Relaxed surfaces of Ag2HgSiSe3S (Pmn21)

Miller indices refer to the conventional cell with roughly a = 8.2 Å, b = 7.1 Å, c = 6.7 Å. A slab's termination, or an adsorbate's site, needn't be the most stable one. Unless it was free, the lattice is the bulk crystal's, which may come from another functional.

A (120) slab (16 Ag, 8 Hg, 8 S, 24 Se and 8 Si atoms), relaxed in r2SCAN+rVV10 with the first 24 atoms held:
64
Lattice="6.809 0 0 0 17.464 0 0 0 28.5988" pbc="T T F"
Se 4.161 7.544 11.973
Se 1.188 9.649 12.227
Si 3.473 9.701 12.342
Ag 6.713 7.3 12.416
Ag 3.308 16.754 12.904
Si 0.069 14.354 12.977
Se 4.593 14.406 13.093
Se 0.757 16.511 13.346
Se 4.161 3.599 13.758
Ag 6.713 4.092 13.867
S 4.294 10.504 14.118
Hg 3.546 6.166 14.18
Hg 0.142 10.64 14.419
S 0.889 6.302 14.481
Ag 3.308 12.714 14.731
Se 0.757 13.207 14.841
Se 4.161 0.295 15.252
Se 1.188 2.4 15.506
Si 3.473 2.452 15.622
Ag 6.713 0.052 15.695
Ag 3.308 9.506 16.183
Si 0.069 7.105 16.256
Se 4.593 7.158 16.372
Se 0.757 9.262 16.625
Se 4.098 0.482 7.195
S 0.645 3.548 7.775
Ag 6.395 1.327 7.927
Hg 2.906 2.591 8.066
Se 4.045 14.709 8.692
Se 1.122 16.863 8.897
Si 3.425 16.861 9.108
Se 4.451 4.349 9.352
Ag 6.404 14.846 9.61
Si 6.746 4.27 9.67
Se 0.428 6.425 9.935
Se 4.107 10.719 10.384
Ag 2.786 5.877 10.567
S 4.139 0.407 10.843
Hg 3.713 13.262 10.905
Hg 0.014 0.388 11.137
Ag 6.437 11.448 11.082
Ag 3.255 2.885 11.24
S 0.929 13.544 11.232
Se 0.62 2.987 11.474
Se 4.024 13.819 17.125
S 4.334 3.262 17.367
Ag 6.659 13.921 17.359
Ag 3.033 5.358 17.517
Hg 3.418 16.418 17.462
Hg 0.309 3.544 17.694
S 0.734 16.399 17.756
Ag 6.19 10.929 18.032
Se 0.702 6.087 18.215
Se 3.832 10.381 18.664
Si 3.341 12.536 18.929
Ag 3 1.961 18.988
Se 1.046 12.457 19.246
Si 0.021 17.409 19.491
Se 4.526 17.407 19.701
Se 0.641 2.097 19.907
Hg 6.311 14.215 20.533
Ag 2.99 15.48 20.672
S 4.049 13.258 20.824
Se 0.693 16.325 21.404

A (110) slab (8 Ag, 4 Hg, 4 S, 12 Se and 4 Si atoms), relaxed in r2SCAN+rVV10 with the first 12 atoms held:
32
Lattice="6.809 0 0 0 10.7287 0 0 0 23.9353" pbc="T T F"
Se 4.161 7.725 10.015
Ag 6.713 7.628 10.512
Se 0.757 3.265 11.015
Ag 3.308 2.762 11.061
S 4.294 0.47 11.153
Hg 0.142 0.692 11.398
Hg 3.546 7.087 12.538
S 0.889 7.309 12.782
Se 4.161 4.514 12.92
Ag 6.713 5.017 12.874
Ag 3.308 0.151 13.424
Se 0.757 0.054 13.92
S 0.693 2.656 7.311
Se 4.13 10.336 7.569
Hg 2.997 1.918 7.848
Ag 6.45 0.555 8.064
Se 0.435 6.048 8.419
Se 4.502 3.839 8.855
Si 0.01 3.915 8.905
Ag 2.863 5.79 8.912
Se 1.178 9.793 9.601
Si 3.467 9.872 9.715
Si 0.063 8.636 14.22
Se 4.582 8.714 14.335
Ag 6.267 1.988 15.024
Si 3.415 3.864 15.03
Se 1.098 3.94 15.081
Se 3.84 1.73 15.516
Ag 3.045 7.224 15.872
Hg 6.401 5.861 16.088
Se 0.726 8.172 16.366
S 4.098 5.123 16.624

A (230) slab (24 Ag, 12 Hg, 12 S, 36 Se and 12 Si atoms), relaxed in r2SCAN+rVV10 with the first 42 atoms held:
96
Lattice="6.809 0 0 0 27.8728 0 0 0 28.7264" pbc="T T F"
Se 4.593 14.646 11.431
Se 0.757 16.766 11.436
Hg 3.546 23.934 11.426
Ag 6.713 7.51 11.596
S 0.889 24.105 11.709
S 4.294 10.892 12.909
Ag 3.308 27.486 13.022
Hg 0.142 11.063 13.191
Se 4.161 18.23 13.182
Se 1.188 20.35 13.186
Ag 3.308 13.159 13.258
Se 0.757 13.661 13.308
Si 3.473 20.416 13.294
Se 4.161 3.993 13.364
Ag 6.713 4.495 13.414
Si 0.069 25.111 13.377
Hg 3.546 6.591 13.48
Se 4.593 25.177 13.486
Se 0.757 27.296 13.49
Ag 6.713 18.041 13.65
S 0.889 6.762 13.763
S 4.294 21.422 14.963
Ag 3.308 10.143 15.076
Se 4.161 0.888 15.236
Se 1.188 3.007 15.24
Hg 0.142 21.593 15.246
Si 3.473 3.073 15.349
Ag 3.308 23.689 15.312
Si 0.069 7.768 15.432
Se 4.161 14.523 15.418
Se 0.757 24.192 15.363
Se 4.593 7.834 15.54
Se 0.757 9.954 15.545
Ag 6.713 15.026 15.469
Hg 3.546 17.121 15.535
Ag 6.713 0.698 15.705
S 0.889 17.292 15.818
S 4.294 4.079 17.018
Ag 3.308 20.674 17.131
Hg 0.142 4.25 17.3
Se 4.161 11.418 17.291
Se 1.188 13.538 17.295
Se 4.071 0.178 7.194
S 0.64 3.264 7.423
Ag 6.372 1.087 7.815
Hg 2.926 2.399 7.847
Se 4.451 4.28 8.919
Se 1.109 27.172 9.019
Se 4.037 25.007 9.054
Si 6.75 4.201 9.221
Se 0.439 6.371 9.229
Se 4.117 10.738 9.227
Si 3.412 27.19 9.219
S 0.766 13.712 9.537
Ag 6.454 11.54 9.856
Ag 2.789 5.944 9.969
Hg 3.119 13.016 10.007
Ag 6.391 25.261 9.959
S 4.131 0.501 10.84
Ag 3.256 3.006 10.942
Hg 0.011 0.516 11.147
Se 1.175 9.805 11.118
Se 0.622 3.135 11.162
Se 4.189 7.723 11.19
Si 3.456 9.881 11.25
Si 0.113 14.653 11.337
Ag 3.223 16.728 11.339
Se 4.065 21.303 11.258
Ag 6.424 21.979 11.859
Ag 3.019 6.205 16.868
Ag 6.627 11.456 17.388
Si 3.518 13.531 17.389
Se 0.661 6.881 17.469
Si 0.052 18.303 17.477
Se 0.785 20.461 17.536
Se 4.58 18.379 17.609
Se 4.026 25.049 17.564
Hg 3.415 27.668 17.58
Ag 6.661 25.178 17.784
S 0.727 27.683 17.886
Hg 6.524 15.168 18.719
Ag 2.987 2.923 18.767
Ag 6.194 22.24 18.757
Ag 3.05 16.644 18.871
S 4.171 14.472 19.189
Si 0.007 0.994 19.507
Se 0.713 17.446 19.499
Se 3.844 21.813 19.497
Si 3.345 23.983 19.505
Se 4.513 1.012 19.708
Se 0.633 3.178 19.672
Se 1.047 23.904 19.807
Hg 6.331 25.785 20.879
Ag 2.968 27.097 20.911
S 4.045 24.92 21.304
Se 0.667 0.133 21.532
